Relaxed structures: NbV2

In NbV2, every V atom was replaced by Ti, Mo or W. Each began in the structure of NbV2, and the atoms and the lattice relaxed within its symmetry.

NbV2 (Fd-3m), relaxed in LDA (VASP):
{"group": "Fd-3m", "origin": 2, "cell": {"a": 7.022}, "sites": [["Nb", "8a", 0.125, 0.125, 0.125], ["V", "16d", 0, 0, 0.5]]}

NbV2 (Fd-3m), relaxed in r2SCAN+rVV10 (our DFT code):
{"group": "Fd-3m", "origin": 2, "cell": {"a": 7.109}, "sites": [["Nb", "8a", 0.125, 0.125, 0.125], ["V", "16d", 0, 0, 0.5]]}

NbV2 (Fd-3m), relaxed in mBEEF (VASP):
{"group": "Fd-3m", "origin": 2, "cell": {"a": 7.096}, "sites": [["Nb", "8a", 0.125, 0.125, 0.125], ["V", "16d", 0, 0, 0.5]]}

NbTi2 (Fd-3m), spin-polarized, unstable to distortion according to a learned potential, relaxed in PBEsol (our DFT code):
{"group": "Fd-3m", "origin": 2, "cell": {"a": 7.401}, "sites": [["Nb", "8a", 0.125, 0.125, 0.125], ["Ti", "16d", 0, 0, 0.5]]}

NbTi2 (Fd-3m), spin-polarized, unstable to distortion according to a learned potential, relaxed in LDA (VASP) (doubtful):
{"group": "Fd-3m", "origin": 2, "cell": {"a": 7.307}, "sites": [["Nb", "8a", 0.125, 0.125, 0.125], ["Ti", "16d", 0, 0, 0.5]]}

NbTi2 (Fd-3m), spin-polarized, unstable to distortion according to a learned potential, relaxed in r2SCAN+rVV10 (our DFT code):
{"group": "Fd-3m", "origin": 2, "cell": {"a": 7.486}, "sites": [["Nb", "8a", 0.125, 0.125, 0.125], ["Ti", "16d", 0, 0, 0.5]]}

NbTi2 (Fd-3m), spin-polarized, unstable to distortion according to a learned potential, relaxed in mBEEF (VASP):
{"group": "Fd-3m", "origin": 2, "cell": {"a": 7.473}, "sites": [["Nb", "8a", 0.125, 0.125, 0.125], ["Ti", "16d", 0, 0, 0.5]]}

NbMo2 (Fd-3m), relaxed in LDA (VASP):
{"group": "Fd-3m", "origin": 2, "cell": {"a": 7.345}, "sites": [["Mo", "16d", 0, 0, 0.5], ["Nb", "8a", 0.125, 0.125, 0.125]]}

NbMo2 (Fd-3m), relaxed in r2SCAN+rVV10 (our DFT code):
{"group": "Fd-3m", "origin": 2, "cell": {"a": 7.413}, "sites": [["Mo", "16d", 0, 0, 0.5], ["Nb", "8a", 0.125, 0.125, 0.125]]}

NbMo2 (Fd-3m), relaxed in mBEEF (VASP):
{"group": "Fd-3m", "origin": 2, "cell": {"a": 7.385}, "sites": [["Mo", "16d", 0, 0, 0.5], ["Nb", "8a", 0.125, 0.125, 0.125]]}

NbW2 (Fd-3m), relaxed in LDA (VASP):
{"group": "Fd-3m", "origin": 2, "cell": {"a": 7.395}, "sites": [["Nb", "8a", 0.125, 0.125, 0.125], ["W", "16d", 0, 0, 0.5]]}

NbW2 (Fd-3m), relaxed in mBEEF (VASP):
{"group": "Fd-3m", "origin": 2, "cell": {"a": 7.405}, "sites": [["Nb", "8a", 0.125, 0.125, 0.125], ["W", "16d", 0, 0, 0.5]]}

NbTi2 (Fd-3m), held on the lattice of NbV2, relaxed in r2SCAN (our DFT code):
{"group": "Fd-3m", "origin": 2, "cell": {"a": 7.126}, "sites": [["Nb", "8a", 0.125, 0.125, 0.125], ["Ti", "16d", 0, 0, 0.5]]}

NbTi2 (Fd-3m), held on the lattice of NbV2, relaxed in PBEsol (our DFT code):
{"group": "Fd-3m", "origin": 2, "cell": {"a": 7.069}, "sites": [["Nb", "8a", 0.125, 0.125, 0.125], ["Ti", "16d", 0, 0, 0.5]]}

NbTi2 (Fd-3m), held on the lattice of NbV2, relaxed in LDA (VASP):
{"group": "Fd-3m", "origin": 2, "cell": {"a": 7.022}, "sites": [["Nb", "8a", 0.125, 0.125, 0.125], ["Ti", "16d", 0, 0, 0.5]]}

NbTi2 (Fd-3m), held on the lattice of NbV2, relaxed in r2SCAN+rVV10 (our DFT code):
{"group": "Fd-3m", "origin": 2, "cell": {"a": 7.109}, "sites": [["Nb", "8a", 0.125, 0.125, 0.125], ["Ti", "16d", 0, 0, 0.5]]}

NbTi2 (Fd-3m), held on the lattice of NbV2, relaxed in mBEEF (VASP):
{"group": "Fd-3m", "origin": 2, "cell": {"a": 7.096}, "sites": [["Nb", "8a", 0.125, 0.125, 0.125], ["Ti", "16d", 0, 0, 0.5]]}
